Relaxed structures from a DFT study of Hf on Mo's site in free-standing monolayer 2H-MoS2

They can include metastable forms and reference structures, such as a clean host or a free molecule. Learned potentials proposed many of the starting structures, and made any amorphous part.

A slab (HfMo35S72, charge +1, net moment 1 μB), relaxed in HSE06:
108
Lattice="18.902 0 0 -9.451 16.3696 0 0 0 19" pbc="T T F"
S 6.311 1.822 7.95
S 9.45 1.821 7.949
S 12.59 1.822 7.949
S 0 1.951 7.934
S -1.591 4.611 7.94
S 1.59 4.611 7.94
S -3.156 7.29 7.948
S 0 7.298 7.949
S 3.156 7.29 7.948
S 6.304 7.273 7.949
S 12.597 7.273 7.949
S -4.715 9.99 7.948
S -1.572 10.005 7.947
S 1.572 10.005 7.947
S 4.715 9.99 7.948
S -6.255 12.687 7.945
S -3.13 12.719 7.948
S -0.001 12.726 7.947
S 3.129 12.719 7.948
S 6.254 12.687 7.944
S -7.764 15.397 7.937
S -4.664 15.441 7.941
S 4.663 15.441 7.941
S 7.763 15.396 7.937
S -1.56 15.456 7.948
S 1.559 15.456 7.948
S 3.15 1.823 7.97
S 15.752 1.823 7.97
S 7.879 4.548 7.95
S 11.022 4.549 7.95
S 4.735 4.552 7.951
S 14.166 4.552 7.951
S 9.451 7.27 7.95
S 7.874 9.991 7.951
S 11.027 9.992 7.951
S 9.451 12.727 7.968
Hf 0 0.007 9.5
Mo 6.327 0 9.5
Mo 9.45 0.001 9.499
Mo 12.573 0 9.499
Mo 4.735 2.732 9.5
Mo 7.88 2.73 9.5
Mo 11.02 2.73 9.499
Mo 14.165 2.731 9.499
Mo -1.598 2.832 9.5
Mo 1.596 2.832 9.5
Mo -3.164 5.48 9.5
Mo -0.001 5.487 9.5
Mo 3.163 5.48 9.5
Mo 6.305 5.46 9.5
Mo 9.451 5.455 9.5
Mo 12.596 5.46 9.5
Mo -1.578 8.195 9.5
Mo 1.577 8.195 9.5
Mo 4.727 8.182 9.5
Mo 7.875 8.178 9.5
Mo 11.026 8.178 9.5
Mo 14.174 8.182 9.5
Mo -6.287 10.887 9.5
Mo -3.142 10.905 9.5
Mo 0 10.912 9.5
Mo 3.142 10.905 9.5
Mo 6.286 10.887 9.5
Mo 9.45 10.902 9.5
Mo -7.805 13.577 9.5
Mo -4.696 13.624 9.5
Mo -1.565 13.636 9.5
Mo 1.564 13.636 9.499
Mo 4.695 13.624 9.499
Mo 7.804 13.578 9.5
Mo -6.208 16.333 9.5
Mo 6.208 16.332 9.499
S 3.15 1.823 11.03
S 12.59 1.822 11.049
S 15.751 1.823 11.03
S 7.879 4.548 11.049
S 11.023 4.548 11.049
S 4.735 4.552 11.049
S 14.166 4.552 11.048
S 9.451 7.27 11.049
S 7.874 9.991 11.049
S 11.027 9.991 11.049
S 9.45 12.727 11.033
S 6.311 1.822 11.05
S 9.45 1.821 11.05
S 0 1.951 11.066
S -1.591 4.611 11.06
S 1.59 4.611 11.06
S -3.156 7.29 11.052
S 0 7.298 11.051
S 3.155 7.29 11.052
S 6.304 7.273 11.051
S 12.597 7.273 11.051
S -4.715 9.99 11.052
S -1.572 10.005 11.052
S 1.572 10.005 11.052
S 4.714 9.99 11.052
S -6.255 12.687 11.056
S -3.129 12.719 11.052
S 0 12.727 11.052
S 3.129 12.719 11.051
S 6.254 12.687 11.055
S -7.764 15.397 11.063
S -4.664 15.441 11.059
S 4.663 15.441 11.058
S 7.763 15.396 11.063
S -1.56 15.456 11.051
S 1.559 15.457 11.051

A slab (HfMo35S72), relaxed in HSE06:
108
Lattice="18.902 0 0 -9.451 16.3696 0 0 0 19" pbc="T T F"
S -0.006 1.948 7.93
S -1.586 4.611 7.947
S 0.003 7.297 7.95
S 3.153 7.288 7.949
S -6.251 12.691 7.947
S 3.128 12.719 7.95
S 6.252 12.688 7.945
S -7.767 15.39 7.93
S 4.664 15.44 7.945
S 7.768 15.398 7.944
S -1.562 15.456 7.949
S 3.163 1.826 7.957
S 6.311 1.821 7.955
S 9.451 1.821 7.953
S 12.594 1.822 7.954
S 15.755 1.819 7.971
S 7.879 4.549 7.953
S 11.024 4.548 7.954
S 1.592 4.589 7.953
S 4.733 4.555 7.955
S 14.171 4.553 7.953
S -3.153 7.291 7.951
S 6.303 7.274 7.953
S 9.451 7.273 7.954
S 12.6 7.274 7.953
S -4.713 9.993 7.951
S -1.571 10.006 7.95
S 1.571 10.005 7.95
S 4.713 9.991 7.95
S 7.875 9.996 7.953
S 11.028 9.995 7.953
S -3.13 12.723 7.95
S -0.001 12.728 7.951
S 9.454 12.735 7.971
S -4.681 15.454 7.953
S 1.558 15.456 7.95
Hf 0.024 0.014 9.499
Mo 3.21 0.002 9.501
Mo 9.449 -0.001 9.502
Mo 4.735 2.734 9.501
Mo 7.881 2.732 9.502
Mo 11.023 2.73 9.502
Mo 14.172 2.733 9.501
Mo -1.584 2.822 9.5
Mo 1.607 2.779 9.5
Mo -3.163 5.482 9.501
Mo 0.002 5.49 9.501
Mo 3.162 5.483 9.502
Mo 6.307 5.459 9.502
Mo 9.451 5.457 9.502
Mo 12.599 5.459 9.502
Mo -4.725 8.185 9.502
Mo -1.574 8.196 9.502
Mo 1.577 8.195 9.502
Mo 4.724 8.183 9.502
Mo 7.876 8.181 9.502
Mo 11.027 8.181 9.502
Mo -6.285 10.889 9.501
Mo -3.14 10.908 9.502
Mo 0 10.913 9.502
Mo 3.141 10.906 9.502
Mo 6.284 10.889 9.501
Mo 9.453 10.906 9.501
Mo -7.799 13.587 9.5
Mo -4.695 13.626 9.502
Mo -1.565 13.638 9.502
Mo 1.564 13.636 9.502
Mo 4.693 13.622 9.501
Mo 7.801 13.581 9.5
Mo 6.211 16.335 9.5
Mo -3.122 16.366 9.502
Mo 3.121 16.367 9.501
S 3.163 1.826 11.045
S 6.311 1.821 11.049
S 12.595 1.822 11.049
S 15.756 1.819 11.03
S 11.024 4.548 11.05
S 1.592 4.588 11.049
S 4.733 4.554 11.049
S 14.171 4.552 11.05
S 9.451 7.273 11.05
S 7.875 9.996 11.049
S 11.028 9.996 11.05
S 9.453 12.735 11.03
S -4.681 15.454 11.049
S 9.451 1.821 11.05
S -0.006 1.947 11.07
S 7.879 4.549 11.051
S -1.586 4.61 11.055
S -3.153 7.291 11.053
S 0.003 7.296 11.054
S 3.153 7.288 11.055
S 6.303 7.274 11.05
S 12.6 7.274 11.051
S -4.713 9.993 11.053
S -1.571 10.006 11.054
S 1.571 10.005 11.054
S 4.714 9.991 11.053
S -6.252 12.691 11.055
S -3.131 12.724 11.054
S -0.001 12.728 11.054
S 3.128 12.719 11.053
S 6.253 12.689 11.057
S -7.768 15.391 11.07
S 4.665 15.44 11.057
S 7.769 15.398 11.056
S -1.563 15.456 11.055
S 1.558 15.456 11.053

A slab (HfMo35S72, net moment 2 μB), relaxed in HSE06:
108
Lattice="18.902 0 0 -9.451 16.3696 0 0 0 19" pbc="T T F"
S -0.009 1.94 7.923
S -1.585 4.607 7.943
S -3.152 7.289 7.95
S 0.003 7.294 7.948
S 3.153 7.286 7.947
S -4.714 9.994 7.95
S -1.571 10.006 7.948
S 1.572 10.004 7.948
S 4.714 9.991 7.949
S -6.253 12.693 7.943
S -3.132 12.725 7.948
S -0.001 12.728 7.948
S 3.13 12.72 7.949
S 6.254 12.69 7.939
S -7.775 15.391 7.923
S 4.667 15.44 7.94
S 7.772 15.399 7.938
S -1.564 15.456 7.947
S 1.559 15.456 7.949
S 3.165 1.827 7.954
S 6.311 1.82 7.953
S 9.451 1.82 7.951
S 12.595 1.822 7.953
S 15.755 1.816 7.972
S 7.879 4.549 7.951
S 11.024 4.548 7.952
S 1.591 4.581 7.952
S 4.732 4.555 7.953
S 14.171 4.553 7.951
S 6.302 7.274 7.951
S 9.451 7.273 7.952
S 12.601 7.275 7.951
S 7.876 9.996 7.952
S 11.028 9.996 7.951
S 9.451 12.736 7.973
S -4.688 15.456 7.952
Hf 0.024 0.013 9.5
Mo 3.204 0.009 9.5
Mo 9.449 -0.001 9.5
Mo 4.736 2.734 9.5
Mo 7.881 2.732 9.5
Mo 11.023 2.729 9.5
Mo 14.171 2.735 9.5
Mo -1.579 2.822 9.5
Mo 1.609 2.769 9.5
Mo -3.161 5.479 9.5
Mo 0.001 5.487 9.5
Mo 3.16 5.48 9.5
Mo 6.307 5.459 9.5
Mo 9.452 5.456 9.5
Mo 12.599 5.459 9.5
Mo -4.725 8.185 9.5
Mo -1.573 8.195 9.5
Mo 1.577 8.193 9.5
Mo 4.724 8.183 9.5
Mo 7.875 8.181 9.5
Mo 11.028 8.181 9.5
Mo -6.287 10.892 9.5
Mo -3.14 10.909 9.5
Mo 0 10.913 9.5
Mo 3.141 10.905 9.5
Mo 6.285 10.892 9.5
Mo 9.454 10.904 9.5
Mo -7.795 13.589 9.5
Mo -4.699 13.627 9.5
Mo -1.566 13.638 9.5
Mo 1.564 13.637 9.5
Mo 4.697 13.624 9.5
Mo 7.796 13.576 9.5
Mo 6.205 16.333 9.5
Mo -3.124 16.366 9.5
Mo 3.124 16.366 9.5
S 3.165 1.827 11.046
S 6.311 1.82 11.047
S 9.451 1.82 11.049
S 12.595 1.822 11.047
S 15.755 1.816 11.028
S 7.879 4.549 11.049
S 11.024 4.548 11.048
S 1.591 4.581 11.047
S 4.732 4.555 11.047
S 14.171 4.553 11.049
S 6.302 7.274 11.049
S 9.451 7.273 11.048
S 12.601 7.275 11.049
S 7.876 9.996 11.047
S 11.029 9.996 11.049
S 9.451 12.736 11.027
S -4.688 15.456 11.048
S -0.009 1.94 11.077
S -1.585 4.607 11.057
S -3.152 7.289 11.05
S 0.003 7.294 11.052
S 3.153 7.286 11.052
S -4.714 9.994 11.05
S -1.57 10.006 11.052
S 1.572 10.004 11.051
S 4.714 9.991 11.051
S -6.253 12.693 11.057
S -3.132 12.725 11.051
S -0.001 12.728 11.051
S 3.13 12.72 11.051
S 6.254 12.69 11.061
S -7.775 15.391 11.077
S 4.667 15.44 11.06
S 7.772 15.399 11.062
S -1.564 15.456 11.052
S 1.559 15.456 11.051

A slab (HfMo35S72), relaxed in HSE06:
108
Lattice="18.902 0 0 -9.451 16.3696 0 0 0 19" pbc="T T F"
S -0.006 1.947 7.93
S -1.586 4.61 7.947
S -3.153 7.291 7.95
S 0.003 7.296 7.949
S 3.153 7.288 7.948
S -4.713 9.993 7.95
S -1.571 10.006 7.949
S 1.571 10.005 7.949
S 4.713 9.991 7.949
S -6.251 12.69 7.947
S -3.13 12.724 7.949
S -0.001 12.728 7.949
S 3.128 12.719 7.949
S 6.252 12.688 7.944
S -7.767 15.39 7.931
S 4.664 15.44 7.944
S 7.769 15.397 7.944
S -1.563 15.456 7.948
S 1.558 15.456 7.949
S 3.164 1.826 7.957
S 6.311 1.821 7.953
S 9.451 1.821 7.952
S 12.595 1.822 7.953
S 15.755 1.82 7.971
S 7.879 4.549 7.952
S 11.024 4.548 7.953
S 1.592 4.588 7.952
S 4.733 4.555 7.954
S 14.171 4.552 7.952
S 6.302 7.274 7.952
S 9.451 7.273 7.953
S 12.6 7.275 7.952
S 7.875 9.996 7.953
S 11.028 9.996 7.952
S 9.454 12.734 7.971
S -4.681 15.454 7.953
Hf 0.025 0.013 9.5
Mo 3.21 0.002 9.501
Mo 9.449 0 9.501
Mo 4.735 2.733 9.5
Mo 7.881 2.732 9.501
Mo 11.023 2.73 9.501
Mo 14.171 2.733 9.501
Mo -1.584 2.821 9.5
Mo 1.606 2.778 9.5
Mo -3.163 5.482 9.501
Mo 0.002 5.49 9.5
Mo 3.162 5.482 9.501
Mo 6.307 5.459 9.501
Mo 9.451 5.457 9.501
Mo 12.599 5.459 9.501
Mo -4.725 8.185 9.501
Mo -1.574 8.196 9.501
Mo 1.577 8.195 9.501
Mo 4.724 8.183 9.501
Mo 7.876 8.181 9.501
Mo 11.027 8.181 9.501
Mo -6.285 10.889 9.501
Mo -3.14 10.908 9.501
Mo 0 10.913 9.501
Mo 3.14 10.906 9.501
Mo 6.284 10.889 9.5
Mo 9.452 10.906 9.501
Mo -7.798 13.586 9.501
Mo -4.695 13.626 9.501
Mo -1.565 13.638 9.501
Mo 1.564 13.636 9.501
Mo 4.692 13.622 9.5
Mo 7.8 13.581 9.5
Mo 6.211 16.335 9.499
Mo -3.122 16.367 9.501
Mo 3.121 16.367 9.501
S 3.164 1.826 11.044
S 6.311 1.821 11.048
S 9.451 1.821 11.049
S 12.595 1.822 11.048
S 15.755 1.819 11.03
S 7.879 4.549 11.05
S 11.024 4.548 11.049
S 1.592 4.588 11.048
S 4.732 4.555 11.048
S 14.171 4.552 11.049
S 6.302 7.274 11.049
S 9.451 7.273 11.049
S 12.6 7.274 11.05
S 7.875 9.996 11.048
S 11.028 9.996 11.049
S 9.453 12.735 11.03
S -4.681 15.454 11.049
S -0.006 1.947 11.07
S -1.586 4.61 11.054
S -3.153 7.291 11.052
S 0.003 7.296 11.052
S 3.153 7.288 11.053
S -4.713 9.993 11.052
S -1.571 10.006 11.052
S 1.571 10.005 11.052
S 4.713 9.991 11.052
S -6.251 12.69 11.055
S -3.13 12.723 11.053
S -0.001 12.728 11.052
S 3.128 12.719 11.052
S 6.253 12.689 11.056
S -7.768 15.39 11.07
S 4.665 15.441 11.056
S 7.769 15.398 11.055
S -1.563 15.456 11.053
S 1.558 15.456 11.052

A slab (HfMo35S72, charge +2), relaxed in HSE06:
108
Lattice="18.902 0 0 -9.451 16.3696 0 0 0 19" pbc="T T F"
S 6.313 1.826 7.948
S 9.451 1.82 7.947
S 12.589 1.825 7.948
S -1.595 4.629 7.938
S 1.595 4.63 7.937
S -3.157 7.295 7.947
S 0 7.303 7.948
S 3.158 7.295 7.947
S 6.308 7.275 7.948
S 9.451 7.268 7.947
S 12.595 7.275 7.948
S -4.714 9.989 7.944
S -1.574 10.008 7.946
S 1.574 10.008 7.946
S 4.714 9.989 7.944
S -3.127 12.717 7.945
S 0 12.724 7.945
S 3.127 12.717 7.945
S -7.747 15.404 7.942
S -4.651 15.432 7.943
S 4.653 15.433 7.944
S 7.748 15.403 7.943
S -1.559 15.457 7.949
S 1.56 15.457 7.949
S 3.137 1.821 7.971
S 15.765 1.822 7.97
S 0.001 1.962 7.957
S 4.738 4.548 7.952
S 14.165 4.548 7.952
S 7.878 4.55 7.95
S 11.024 4.55 7.95
S 7.871 9.99 7.95
S 11.031 9.99 7.95
S -6.27 12.689 7.957
S 6.271 12.689 7.957
S 9.452 12.709 7.953
Mo 6.328 0.008 9.5
Mo 9.451 0.003 9.5
Mo 12.574 0.008 9.5
Mo 4.729 2.722 9.5
Mo 7.884 2.73 9.5
Mo 11.019 2.73 9.5
Mo 14.173 2.722 9.5
Mo -1.594 2.854 9.5
Mo 1.593 2.857 9.5
Mo 0 5.492 9.5
Mo 3.169 5.484 9.5
Mo 6.305 5.463 9.5
Mo 9.451 5.455 9.5
Mo 12.598 5.463 9.5
Mo 15.734 5.484 9.5
Mo -1.578 8.2 9.5
Mo 1.578 8.2 9.5
Mo 4.729 8.183 9.5
Mo 7.881 8.177 9.5
Mo 11.022 8.177 9.5
Mo 14.173 8.183 9.5
Mo -6.281 10.881 9.5
Mo -3.144 10.906 9.5
Mo 0 10.911 9.5
Mo 3.144 10.906 9.5
Mo 6.281 10.881 9.5
Mo 9.451 10.898 9.5
Mo -4.691 13.62 9.5
Mo -1.562 13.633 9.5
Mo 1.563 13.633 9.5
Mo 4.691 13.619 9.5
Mo 7.851 13.593 9.5
Mo 11.052 13.592 9.5
Mo -6.196 16.318 9.5
Mo 6.199 16.319 9.5
Hf 9.452 16.342 9.5
S 3.137 1.821 11.029
S 15.765 1.822 11.03
S 0.001 1.962 11.043
S 4.738 4.548 11.048
S 14.165 4.548 11.048
S 11.031 9.99 11.05
S -6.27 12.689 11.044
S 6.271 12.689 11.044
S 9.452 12.709 11.047
S 6.313 1.826 11.053
S 9.451 1.82 11.054
S 12.589 1.825 11.053
S -1.595 4.629 11.062
S 1.595 4.63 11.063
S 7.878 4.55 11.05
S 11.024 4.55 11.05
S -3.157 7.295 11.054
S 0 7.303 11.052
S 3.158 7.295 11.053
S 6.308 7.275 11.053
S 9.451 7.268 11.053
S 12.595 7.275 11.053
S -4.714 9.989 11.056
S -1.574 10.007 11.054
S 1.574 10.008 11.054
S 4.714 9.989 11.056
S 7.871 9.99 11.05
S -3.127 12.717 11.055
S 0 12.724 11.055
S 3.127 12.717 11.056
S -7.747 15.404 11.058
S -4.651 15.432 11.058
S 4.653 15.433 11.057
S 7.748 15.403 11.058
S -1.559 15.457 11.051
S 1.56 15.457 11.052

A slab (HfMo35S72, charge -1, net moment 1 μB), relaxed in r2SCAN+rVV10:
108
Lattice="19.0338 0 0 -9.5169 16.4837 0 0 0 19" pbc="T T F"
S 6.351 1.831 7.945
S 9.519 1.831 7.944
S 12.687 1.831 7.945
S 0.001 1.94 7.927
S -1.595 4.625 7.942
S 1.598 4.622 7.943
S 4.762 4.582 7.945
S 7.933 4.579 7.944
S 11.103 4.579 7.944
S 14.274 4.582 7.945
S -3.172 7.34 7.941
S 0.002 7.346 7.94
S 3.175 7.339 7.94
S 6.346 7.326 7.944
S 9.518 7.325 7.944
S 12.69 7.326 7.944
S -4.746 10.065 7.94
S -1.58 10.075 7.94
S 1.584 10.075 7.94
S 4.749 10.065 7.94
S 7.929 10.069 7.946
S 11.107 10.069 7.946
S -6.309 12.789 7.942
S -3.153 12.81 7.94
S 0.002 12.815 7.94
S 3.157 12.81 7.94
S 6.313 12.789 7.943
S -7.835 15.513 7.926
S 7.838 15.513 7.927
S -4.713 15.554 7.942
S -1.572 15.561 7.94
S 1.575 15.562 7.941
S 4.715 15.554 7.942
S 3.174 1.83 7.954
S 15.864 1.83 7.956
S 9.519 12.82 7.955
Mo 4.763 2.748 9.499
Mo 7.934 2.747 9.499
Mo 11.102 2.747 9.5
Mo 14.274 2.748 9.5
Mo -1.599 2.81 9.5
Mo 1.603 2.806 9.5
Mo -3.179 5.519 9.5
Mo 0.001 5.527 9.5
Mo 3.181 5.519 9.5
Mo 6.347 5.495 9.5
Mo 9.518 5.494 9.5
Mo 12.689 5.496 9.5
Mo -4.755 8.243 9.5
Mo 4.757 8.243 9.5
Mo 7.932 8.239 9.5
Mo 11.105 8.239 9.5
Mo -1.584 8.252 9.499
Mo 1.587 8.252 9.499
Mo -6.325 10.97 9.5
Mo -3.161 10.983 9.499
Mo 0.002 10.989 9.499
Mo 3.164 10.984 9.5
Mo 6.328 10.97 9.5
Mo 9.518 10.985 9.5
Mo -7.885 13.691 9.5
Mo -4.728 13.719 9.5
Mo -1.575 13.73 9.499
Mo 1.579 13.73 9.5
Mo 4.732 13.72 9.5
Mo 7.889 13.693 9.5
Hf -9.513 16.482 9.501
Mo -6.282 16.467 9.5
Mo -3.145 16.477 9.499
Mo 0.001 16.48 9.499
Mo 3.148 16.478 9.5
Mo 6.285 16.464 9.5
S 3.175 1.831 11.045
S 15.864 1.831 11.044
S 9.519 12.819 11.046
S 6.351 1.831 11.054
S 9.518 1.831 11.055
S 12.686 1.831 11.054
S 0.001 1.94 11.073
S -1.595 4.625 11.057
S 1.598 4.623 11.057
S 4.762 4.582 11.054
S 7.933 4.579 11.055
S 11.103 4.579 11.055
S 14.274 4.582 11.054
S -3.172 7.34 11.059
S 0.002 7.346 11.059
S 3.175 7.339 11.059
S 6.346 7.325 11.055
S 9.518 7.325 11.055
S 12.69 7.325 11.055
S -4.745 10.065 11.059
S -1.58 10.075 11.059
S 1.584 10.075 11.059
S 4.748 10.065 11.059
S 7.929 10.069 11.054
S 11.107 10.069 11.054
S -6.309 12.789 11.057
S -3.153 12.81 11.059
S 0.002 12.816 11.059
S 3.157 12.81 11.059
S 6.313 12.789 11.057
S -7.834 15.513 11.074
S 7.838 15.514 11.074
S -4.713 15.554 11.057
S -1.572 15.561 11.059
S 1.575 15.562 11.059
S 4.714 15.554 11.058

A slab (HfMo35S72, charge -1, net moment 1 μB), relaxed in HSE06:
108
Lattice="18.902 0 0 -9.451 16.3696 0 0 0 19" pbc="T T F"
S -0.004 1.936 7.934
S -1.583 4.606 7.945
S 1.589 4.587 7.95
S -3.152 7.292 7.948
S 0.003 7.297 7.947
S 3.152 7.289 7.947
S -4.716 9.998 7.947
S -1.572 10.007 7.947
S 1.571 10.006 7.947
S 4.715 9.995 7.947
S -3.138 12.725 7.948
S -0.002 12.727 7.947
S 3.133 12.719 7.947
S 6.274 12.7 7.949
S -7.776 15.403 7.91
S 4.671 15.437 7.945
S 7.772 15.405 7.934
S -1.566 15.454 7.947
S 1.56 15.454 7.948
S 3.159 1.821 7.96
S 6.307 1.819 7.953
S 9.452 1.819 7.951
S 12.599 1.818 7.952
S 15.762 1.813 7.973
S 7.878 4.548 7.951
S 11.026 4.547 7.951
S 14.176 4.549 7.952
S 4.729 4.553 7.953
S 6.301 7.275 7.951
S 9.451 7.273 7.951
S 12.602 7.275 7.951
S 7.872 9.997 7.952
S 11.029 9.998 7.953
S -6.274 12.704 7.95
S 9.454 12.724 7.96
S -4.688 15.451 7.951
Mo 4.733 2.733 9.499
Mo 7.88 2.73 9.498
Mo 11.026 2.728 9.498
Mo 14.175 2.729 9.499
Mo -1.578 2.817 9.5
Mo 1.6 2.781 9.5
Mo -3.159 5.482 9.499
Mo 0.003 5.492 9.499
Mo 3.159 5.482 9.499
Mo 6.304 5.458 9.499
Mo 9.452 5.456 9.498
Mo 12.601 5.457 9.498
Mo -4.724 8.188 9.498
Mo -1.574 8.197 9.498
Mo 1.576 8.196 9.499
Mo 4.723 8.186 9.498
Mo 7.876 8.181 9.498
Mo 11.027 8.18 9.498
Mo -6.284 10.896 9.499
Mo -3.142 10.909 9.498
Mo -0.001 10.913 9.498
Mo 3.141 10.906 9.498
Mo 6.282 10.893 9.499
Mo 9.45 10.904 9.499
Mo -7.844 13.591 9.5
Mo -4.703 13.628 9.499
Mo -1.568 13.636 9.498
Mo 1.566 13.634 9.498
Mo 4.697 13.621 9.499
Mo 7.843 13.594 9.5
Hf -9.416 16.349 9.501
Mo 6.222 16.328 9.5
Mo -6.241 16.367 9.5
Mo -3.126 16.363 9.499
Mo -0.002 16.366 9.498
Mo 3.124 16.364 9.499
S 3.16 1.821 11.039
S 6.308 1.819 11.045
S 9.452 1.819 11.046
S 12.598 1.818 11.046
S 15.761 1.813 11.027
S 7.878 4.548 11.046
S 11.026 4.547 11.045
S 14.175 4.55 11.046
S 1.589 4.588 11.05
S 4.73 4.554 11.045
S -3.152 7.292 11.049
S 6.301 7.275 11.046
S 9.451 7.273 11.046
S 12.602 7.275 11.046
S -4.715 9.998 11.05
S -1.572 10.007 11.049
S 1.571 10.006 11.049
S 7.872 9.996 11.045
S 11.029 9.997 11.045
S -6.274 12.704 11.048
S -3.137 12.724 11.049
S -0.002 12.727 11.049
S 6.272 12.699 11.049
S 9.454 12.723 11.039
S -4.687 15.451 11.048
S -1.565 15.454 11.05
S 1.56 15.453 11.049
S -0.004 1.937 11.067
S -1.583 4.607 11.054
S 0.003 7.297 11.05
S 3.152 7.289 11.05
S 4.714 9.995 11.05
S 3.133 12.719 11.05
S -7.774 15.401 11.09
S 4.67 15.437 11.053
S 7.771 15.404 11.068

A slab (HfMo35S72, charge -2), relaxed in r2SCAN+rVV10:
108
Lattice="19.0338 0 0 -9.5169 16.4837 0 0 0 19" pbc="T T F"
S 9.516 1.831 7.947
S 12.687 1.831 7.945
S 0.001 1.924 7.911
S -1.591 4.611 7.944
S 1.593 4.609 7.948
S 11.103 4.58 7.948
S 14.277 4.585 7.948
S -3.17 7.338 7.945
S 0 7.34 7.947
S 3.17 7.336 7.947
S 6.342 7.326 7.95
S 9.516 7.327 7.948
S 12.691 7.329 7.948
S -4.748 10.07 7.945
S -1.582 10.076 7.945
S 1.582 10.075 7.944
S 4.748 10.068 7.943
S 7.927 10.072 7.947
S 11.107 10.074 7.948
S -6.321 12.802 7.944
S -3.161 12.814 7.945
S -0.001 12.816 7.943
S 3.16 12.813 7.94
S 6.322 12.801 7.938
S -7.849 15.524 7.911
S 7.856 15.525 7.906
S -4.728 15.559 7.945
S -1.579 15.562 7.945
S 1.576 15.562 7.941
S 4.73 15.559 7.936
S 3.172 1.832 7.961
S 6.346 1.83 7.952
S 15.863 1.834 7.953
S 4.756 4.582 7.954
S 7.929 4.579 7.951
S 9.517 12.822 7.952
Hf 0.001 0.001 9.5
Mo 4.761 2.749 9.507
Mo 7.933 2.746 9.505
Mo 11.102 2.747 9.5
Mo 14.273 2.75 9.499
Mo -1.602 2.796 9.502
Mo 1.602 2.794 9.506
Mo -3.173 5.516 9.503
Mo 0 5.519 9.505
Mo 3.173 5.515 9.507
Mo 6.344 5.497 9.506
Mo 9.517 5.495 9.503
Mo 12.69 5.498 9.502
Mo -4.754 8.246 9.503
Mo 4.754 8.245 9.504
Mo 7.929 8.242 9.502
Mo 11.104 8.242 9.502
Mo -1.585 8.252 9.504
Mo 1.585 8.252 9.505
Mo -6.327 10.979 9.502
Mo -3.164 10.986 9.503
Mo 0 10.99 9.502
Mo 3.164 10.986 9.5
Mo 6.327 10.979 9.499
Mo 9.516 10.988 9.5
Mo -7.899 13.699 9.501
Mo -4.738 13.726 9.504
Mo -1.579 13.731 9.503
Mo 1.579 13.731 9.499
Mo 4.738 13.726 9.496
Mo 7.899 13.7 9.497
Mo -6.294 16.474 9.505
Mo -3.154 16.475 9.505
Mo 0 16.479 9.501
Mo 3.155 16.475 9.497
Mo 6.296 16.475 9.495
S 15.861 1.83 11.043
S 9.514 12.822 11.046
S 3.171 1.831 11.052
S 6.348 1.829 11.059
S 9.519 1.829 11.057
S 12.688 1.828 11.052
S -0.003 1.92 11.094
S -1.593 4.609 11.063
S 1.591 4.609 11.065
S 4.757 4.583 11.061
S 7.932 4.579 11.059
S 11.105 4.579 11.056
S 14.277 4.582 11.054
S -3.171 7.338 11.061
S 0 7.341 11.063
S 3.171 7.339 11.063
S 6.343 7.329 11.058
S 9.517 7.328 11.057
S 12.691 7.328 11.057
S -4.749 10.07 11.061
S -1.582 10.077 11.062
S 1.583 10.078 11.061
S 4.749 10.072 11.059
S 7.927 10.075 11.054
S 11.106 10.075 11.055
S -6.323 12.801 11.061
S -3.16 12.814 11.061
S 0.002 12.817 11.059
S 3.162 12.816 11.056
S 6.321 12.803 11.055
S -7.854 15.522 11.093
S 7.853 15.525 11.088
S -4.728 15.557 11.065
S -1.576 15.561 11.061
S 1.58 15.562 11.057
S 4.731 15.559 11.055
